Relaxed surfaces of Cu3AsSe2S2 (C2)

Miller indices refer to the conventional cell with roughly a = 12.1 Å, b = 5.5 Å, c = 5.5 Å, beta = 116.5°. A slab's termination, or an adsorbate's site, needn't be the most stable one. Unless it was free, the lattice is the bulk crystal's, which may come from another functional.

A (101) slab with N added as an adsorbate (4 As, 12 Cu, 1 N, 8 S and 8 Se atoms), relaxed in RPBE with the first 16 atoms held:
33
Lattice="5.5309 0 0 0 15.6042 0 0 0 20.2424" pbc="T T F"
As 2.747 5.89 5.783
Se 1.42 11.685 5.826
Se 1.194 0.139 5.939
S 1.352 4.075 5.928
S 1.267 7.633 5.891
Cu 2.277 9.574 6.335
Cu 2.364 2.179 6.522
Cu 2.342 13.7 6.529
Cu 5.446 3.951 7.711
Se 4.17 9.835 7.78
Cu 0.091 11.867 7.81
As 5.386 0.089 7.937
S 4.097 2.096 7.942
Se 4.02 5.895 7.94
Cu 0.046 7.775 7.851
S 4.089 13.645 7.91
S 1.385 7.71 9.748
As 2.557 9.736 9.698
Se 1.243 3.965 9.797
S 1.259 12.23 9.833
Cu 2.82 2.115 9.881
Cu 2.996 13.883 9.92
Se 1.299 0.126 9.965
Cu 2.72 5.852 10.039
Cu 5.196 7.689 11.173
N 0.661 12.207 11.247
Cu 4.914 0.261 11.439
S 4.155 5.816 11.811
Se 3.784 9.584 11.776
Cu 4.443 11.856 11.757
S 3.992 2.28 11.859
As 5.511 3.965 11.963
Se 3.671 14.028 12.201

A (101) slab with N added as an adsorbate (4 As, 12 Cu, 1 N, 8 S and 8 Se atoms), relaxed in RPBE with the first 16 atoms held:
33
Lattice="5.5309 0 0 0 15.6042 0 0 0 20.2424" pbc="T T F"
As 2.747 5.89 5.783
Se 1.42 11.685 5.826
Se 1.194 0.139 5.939
S 1.352 4.075 5.928
S 1.267 7.633 5.891
Cu 2.277 9.574 6.335
Cu 2.364 2.179 6.522
Cu 2.342 13.7 6.529
Cu 5.446 3.951 7.711
Se 4.17 9.835 7.78
Cu 0.091 11.867 7.81
As 5.386 0.089 7.937
S 4.097 2.096 7.942
Se 4.02 5.895 7.94
Cu 0.046 7.775 7.851
S 4.089 13.645 7.91
Se 1.239 4.019 9.809
S 1.336 7.752 9.78
As 2.632 9.755 9.792
S 1.44 11.848 9.848
Cu 2.83 2.158 9.916
Cu 2.925 13.777 9.936
Se 1.32 0.15 9.975
Cu 2.709 5.918 10.062
Cu 5.172 7.712 11.209
Cu 4.826 0.369 11.305
Cu 5.375 11.273 11.268
N 4.053 14.273 11.418
S 3.986 2.325 11.916
S 4.135 5.835 11.855
Se 3.857 9.6 11.909
As 0.006 4.027 11.983
Se 4.667 13.176 12.649

A (101) slab with N added as an adsorbate (4 As, 12 Cu, 1 N, 8 S and 8 Se atoms), relaxed in RPBE with the first 16 atoms held:
33
Lattice="5.5309 0 0 0 15.6042 0 0 0 20.2424" pbc="T T F"
As 2.747 5.89 5.783
Se 1.42 11.685 5.826
Se 1.194 0.139 5.939
S 1.352 4.075 5.928
S 1.267 7.633 5.891
Cu 2.277 9.574 6.335
Cu 2.364 2.179 6.522
Cu 2.342 13.7 6.529
Cu 5.446 3.951 7.711
Se 4.17 9.835 7.78
Cu 0.091 11.867 7.81
As 5.386 0.089 7.937
S 4.097 2.096 7.942
Se 4.02 5.895 7.94
Cu 0.046 7.775 7.851
S 4.089 13.645 7.91
Se 1.303 3.979 9.84
S 1.355 7.804 9.8
As 2.616 9.805 9.81
S 1.313 11.799 9.821
Cu 2.809 2.065 9.881
Cu 2.944 13.532 9.933
Se 1.369 15.588 9.917
Cu 2.73 5.914 10.041
Cu 5.145 7.808 11.206
Cu 5.082 11.92 11.225
Cu 5.014 15.317 11.298
S 4.161 5.912 11.826
Se 3.936 9.809 11.81
S 3.85 1.635 11.885
As 0.252 4.271 12.17
Se 3.754 13.607 12.195
N 4.845 2.715 12.496

A (30-1) slab with N added as an adsorbate (4 As, 12 Cu, 1 N, 8 S and 8 Se atoms), relaxed in RPBE with the first 16 atoms held:
33
Lattice="5.5309 0 0 0 15.7127 0 0 0 20.1964" pbc="T T F"
Se 3.968 4.068 5.803
As 2.346 5.887 5.83
Se 3.95 7.728 5.847
S 3.848 0.152 5.955
S 4.078 11.792 6.058
Cu 2.853 2.058 6.429
Cu 3.03 9.825 6.374
Cu 3.181 13.84 6.371
Cu 5.248 0.153 7.72
S 1.083 2.04 7.821
Cu 5.389 4.031 7.816
Se 1.281 13.916 7.812
S 1.261 5.893 7.926
Cu 5.334 7.66 7.861
Se 1.181 9.713 7.854
As 5.33 11.807 7.945
As 2.52 2.055 9.762
Se 3.909 4.112 9.81
S 4.041 7.869 9.795
Cu 2.517 6.164 9.867
Cu 2.564 9.713 9.925
S 3.824 11.705 9.892
Cu 2.549 13.628 9.878
Se 3.961 15.668 9.895
Cu 5.524 11.329 11.241
Cu 0.173 3.959 11.301
Cu 0.106 0.315 11.549
S 1.393 2.13 11.745
S 1.28 13.192 11.737
Se 1.168 6.006 11.899
As 5.07 7.803 11.91
Se 1.27 9.569 12.047
N 0.453 14.379 12.289

A (101) slab with C added as an adsorbate (4 As, 1 C, 12 Cu, 8 S and 8 Se atoms), relaxed in RPBE with the first 16 atoms held:
33
Lattice="5.5309 0 0 0 15.6042 0 0 0 20.2424" pbc="T T F"
As 2.747 5.89 5.783
Se 1.42 11.685 5.826
Se 1.194 0.139 5.939
S 1.352 4.075 5.928
S 1.267 7.633 5.891
Cu 2.277 9.574 6.335
Cu 2.364 2.179 6.522
Cu 2.342 13.7 6.529
Cu 5.446 3.951 7.711
Se 4.17 9.835 7.78
Cu 0.091 11.867 7.81
As 5.386 0.089 7.937
S 4.097 2.096 7.942
Se 4.02 5.895 7.94
Cu 0.046 7.775 7.851
S 4.089 13.645 7.91
Se 1.251 4.006 9.82
S 1.295 7.795 9.819
As 2.57 9.779 9.806
S 1.287 11.83 9.831
Cu 2.875 2.123 9.941
Se 1.497 0.034 9.986
Cu 2.67 5.944 10.03
Cu 2.967 13.499 10.008
Cu 4.929 11.791 11.089
Cu 5.098 7.797 11.229
Cu 5.298 0.672 11.453
C 4.092 13.441 11.537
S 4.089 5.903 11.835
S 4.012 2.386 11.95
Se 3.849 9.778 11.862
As 5.523 4.122 11.99
Se 4.485 14.401 12.947

A (101) slab with C added as an adsorbate (4 As, 1 C, 12 Cu, 8 S and 8 Se atoms), relaxed in RPBE with the first 16 atoms held:
33
Lattice="5.5309 0 0 0 15.6042 0 0 0 20.2424" pbc="T T F"
As 2.747 5.89 5.783
Se 1.42 11.685 5.826
Se 1.194 0.139 5.939
S 1.352 4.075 5.928
S 1.267 7.633 5.891
Cu 2.277 9.574 6.335
Cu 2.364 2.179 6.522
Cu 2.342 13.7 6.529
Cu 5.446 3.951 7.711
Se 4.17 9.835 7.78
Cu 0.091 11.867 7.81
As 5.386 0.089 7.937
S 4.097 2.096 7.942
Se 4.02 5.895 7.94
Cu 0.046 7.775 7.851
S 4.089 13.645 7.91
Se 1.213 4.012 9.817
S 1.331 7.754 9.79
As 2.643 9.763 9.803
Cu 2.817 2.167 9.88
S 1.489 11.842 9.854
Se 1.287 0.14 9.97
Cu 2.995 13.897 9.964
Cu 2.691 5.914 10.064
Cu 4.734 0.323 11.225
Cu 5.169 7.665 11.218
Cu 5.423 11.216 11.241
C 4.089 14.179 11.519
S 3.905 2.285 11.918
S 4.118 5.797 11.861
Se 3.884 9.596 11.918
As 5.492 3.968 11.988
Se 4.608 13.09 12.784

A (30-1) slab with C added as an adsorbate (4 As, 1 C, 12 Cu, 8 S and 8 Se atoms), relaxed in RPBE with the first 16 atoms held:
33
Lattice="5.5309 0 0 0 15.7127 0 0 0 20.1964" pbc="T T F"
Se 3.968 4.068 5.803
As 2.346 5.887 5.83
Se 3.95 7.728 5.847
S 3.848 0.152 5.955
S 4.078 11.792 6.058
Cu 2.853 2.058 6.429
Cu 3.03 9.825 6.374
Cu 3.181 13.84 6.371
Cu 5.248 0.153 7.72
S 1.083 2.04 7.821
Cu 5.389 4.031 7.816
Se 1.281 13.916 7.812
S 1.261 5.893 7.926
Cu 5.334 7.66 7.861
Se 1.181 9.713 7.854
As 5.33 11.807 7.945
As 2.034 1.155 9.817
S 3.988 7.964 9.773
Cu 2.367 6.344 9.926
Cu 2.578 9.814 9.875
S 3.858 11.762 9.858
Se 4.151 15.591 9.899
Cu 2.485 13.589 9.981
Se 3.559 4.105 10.491
C 2.36 2.744 10.924
Cu 0.081 12.079 11.27
Cu 0.453 0.369 11.504
S 1.114 13.946 11.739
Se 1.121 9.997 11.845
Cu 5.442 4.432 11.927
As 4.988 8.211 11.892
Se 1.108 6.434 12.035
S 1.207 2.577 12.205

A (30-1) slab with C added as an adsorbate (4 As, 1 C, 12 Cu, 8 S and 8 Se atoms), relaxed in RPBE with the first 16 atoms held:
33
Lattice="5.5309 0 0 0 15.7127 0 0 0 20.1964" pbc="T T F"
Se 3.968 4.068 5.803
As 2.346 5.887 5.83
Se 3.95 7.728 5.847
S 3.848 0.152 5.955
S 4.078 11.792 6.058
Cu 2.853 2.058 6.429
Cu 3.03 9.825 6.374
Cu 3.181 13.84 6.371
Cu 5.248 0.153 7.72
S 1.083 2.04 7.821
Cu 5.389 4.031 7.816
Se 1.281 13.916 7.812
S 1.261 5.893 7.926
Cu 5.334 7.66 7.861
Se 1.181 9.713 7.854
As 5.33 11.807 7.945
As 2.54 2.073 9.757
Se 3.939 4.148 9.815
S 4.053 7.907 9.782
Cu 2.531 6.199 9.857
Cu 2.621 9.751 9.878
S 3.947 11.714 9.897
Se 3.815 15.635 9.877
Cu 2.306 13.388 9.994
Cu 0.365 11.665 11.112
Cu 5.489 0.637 11.33
Cu 0.206 4.001 11.293
C 1.114 13.369 11.493
S 1.452 2.19 11.779
Se 1.167 6.083 11.883
As 5.105 7.924 11.892
Se 1.311 9.681 11.973
S 0.626 14.41 12.6

A (101) slab (6 As, 18 Cu, 12 S and 12 Se atoms), relaxed in r2SCAN:
48
Lattice="5.401 0 0 0 15.2127 0 0 0 23.9483" pbc="T T F"
As 2.698 5.75 7.049
Se 1.379 11.421 6.958
Se 1.121 0.155 7.201
S 1.309 3.971 7.159
S 1.212 7.432 7.19
Cu 2.156 9.365 7.567
Cu 2.25 13.365 7.802
Cu 2.27 2.129 7.855
Cu 5.361 3.836 8.934
Cu 0.117 11.546 8.93
Se 4.028 9.601 8.973
As 5.213 0.089 9.145
Cu 0.003 7.591 9.099
S 4.018 13.291 9.088
S 3.996 2.046 9.197
Se 3.92 5.723 9.183
S 1.228 11.456 10.948
Cu 2.632 13.244 10.879
Se 1.247 3.904 11.005
S 1.256 7.69 11.005
As 2.564 9.592 10.962
Se 1.285 0.019 11.099
Cu 2.711 1.978 11.074
Cu 2.575 5.876 11.146
Cu 5.275 7.586 12.802
Se 3.986 13.443 12.849
S 3.957 5.773 12.944
Se 3.948 9.558 12.943
Cu 0.011 11.484 12.874
S 3.929 2.006 13.001
As 5.265 3.87 12.986
Cu 5.333 0.218 13.069
Cu 2.703 5.871 14.849
Se 1.219 7.739 14.765
S 1.295 11.416 14.752
As 2.512 13.373 14.804
S 1.317 0.171 14.861
Cu 2.817 1.916 15.019
Se 1.328 3.861 14.975
Cu 2.66 9.626 15.014
Cu 4.951 0.097 16.146
Cu 4.97 11.333 16.093
Cu 4.857 4.097 16.381
Se 3.822 13.307 16.748
S 3.912 6.03 16.758
S 4.01 9.491 16.789
As 5.399 7.712 16.9
Se 4.08 2.041 16.991

A (11-1) slab (3 As, 9 Cu, 6 S and 6 Se atoms), relaxed in r2SCAN with the first 8 atoms held:
24
Lattice="6.5849 0 0 -2.1774 6.2563 0 0 0 23.8692" pbc="T T F"
S -0.027 2.217 10.947
As 2.145 2.963 10.896
Se 2.137 5.386 10.949
Cu 4.423 6.195 11.025
Cu -1.048 3.084 12.759
Se 3.322 2.178 12.864
S -1.105 5.337 12.853
Cu 1.035 6.036 12.973
Se -0.139 2.164 7.028
As 4.399 6 6.958
S 2.225 5.399 7.118
Cu 1.891 3.244 7.613
Cu 1.116 6.207 8.897
S 3.3 2.2 9.027
Cu 5.449 2.918 9.061
Se -1.121 5.339 9.061
Se 0.022 2.222 14.741
As 4.407 6.034 14.739
S 2.228 5.257 14.755
Cu 2.328 2.967 15.044
Cu 3.257 0.355 16.067
Cu 4.881 2.83 16.16
Se -0.974 5.191 16.565
S 3.013 2.265 17.042

A (30-1) slab (6 As, 18 Cu, 12 S and 12 Se atoms), relaxed in r2SCAN:
48
Lattice="5.401 0 0 0 15.3491 0 0 0 23.8583" pbc="T T F"
As 2.28 5.732 7.042
S 3.748 0.114 7.097
Se 3.888 3.955 7.05
Se 3.89 7.521 7.082
S 4.011 11.506 7.325
Cu 2.833 1.978 7.686
Cu 3.009 9.566 7.678
Cu 3.092 13.501 7.655
Cu 5.098 0.177 8.845
Cu 5.295 3.91 9.003
Se 1.156 9.451 9.05
Se 1.194 13.587 9.039
S 1.108 1.96 9.069
S 1.245 5.734 9.119
Cu 5.177 7.443 9.081
As 5.254 11.517 9.15
Cu 2.604 5.865 10.898
S 3.908 7.685 10.948
Cu 2.657 9.609 10.927
As 2.46 1.918 10.986
Se 3.907 3.867 11.01
S 3.863 11.536 11.029
Cu 2.519 13.372 11.032
Se 3.949 15.324 10.972
Se 1.206 5.739 12.848
Cu 5.22 11.584 12.826
S 1.163 13.42 12.829
S 1.207 1.922 12.91
As 5.16 7.689 12.872
Se 1.248 9.632 12.886
Cu 5.358 15.347 12.931
Cu 5.305 3.742 12.961
S 3.946 3.873 14.739
As 2.554 13.439 14.708
Se 3.857 0.155 14.808
Cu 2.477 2.164 14.777
S 3.809 7.647 14.789
Se 3.895 11.369 14.819
Cu 2.594 5.696 14.855
Cu 2.397 9.43 15.014
Cu 0.309 0.041 16.18
Cu 0.133 7.629 16.172
Cu 0.392 11.455 16.204
S 1.311 13.45 16.533
Se 1.19 2.086 16.777
As 4.98 3.875 16.816
Se 1.187 5.652 16.808
S 1.048 9.493 16.761

A (210) slab (6 As, 18 Cu, 12 S and 12 Se atoms), relaxed in r2SCAN with the first 16 atoms held:
48
Lattice="5.422 0 0 0.0961 15.251 0 0 0 23.7997" pbc="T T F"
S 1.397 0.073 10.929
Cu 2.934 5.784 10.94
Se 1.438 7.653 10.896
As 2.807 9.652 10.883
S 1.458 11.512 10.93
Cu 2.68 13.408 10.938
Cu 2.759 1.899 11.011
Se 1.418 3.92 10.976
As 0.048 0.114 12.789
S 4.121 1.974 12.837
Cu 5.343 3.87 12.845
S 4.156 5.786 12.835
Cu 0.271 11.497 12.846
Se 4.197 13.366 12.802
Cu 0.096 7.611 12.917
Se 4.177 9.633 12.882
Se 1.508 7.774 6.949
As 2.963 13.486 6.934
Se 1.395 11.66 6.987
S 1.492 15.189 7.102
S 1.279 3.887 7.221
Cu 2.213 1.897 7.622
Cu 2.518 9.733 7.625
Cu 2.373 5.789 7.715
Cu 0.118 7.73 8.831
Se 4.104 1.868 8.997
As 5.409 3.93 9.005
S 4.153 5.891 9.013
S 4.217 9.606 9.02
Cu 0.137 11.483 9.037
Cu 0.297 15.246 8.994
Se 4.155 13.437 9.085
Se 1.465 3.761 14.722
As 2.749 5.859 14.682
S 1.539 7.811 14.667
S 1.461 11.489 14.729
Se 1.498 0.078 14.796
Cu 2.865 13.251 14.824
Cu 3.087 1.938 14.885
Cu 2.814 9.689 14.891
Cu 5.252 7.805 15.999
Cu 5.033 3.807 16.135
Cu 5.141 15.199 16.221
Se 4.042 5.885 16.644
S 4.243 13.243 16.619
S 4.297 1.888 16.734
Se 4.239 9.727 16.793
As 0.338 11.595 16.766
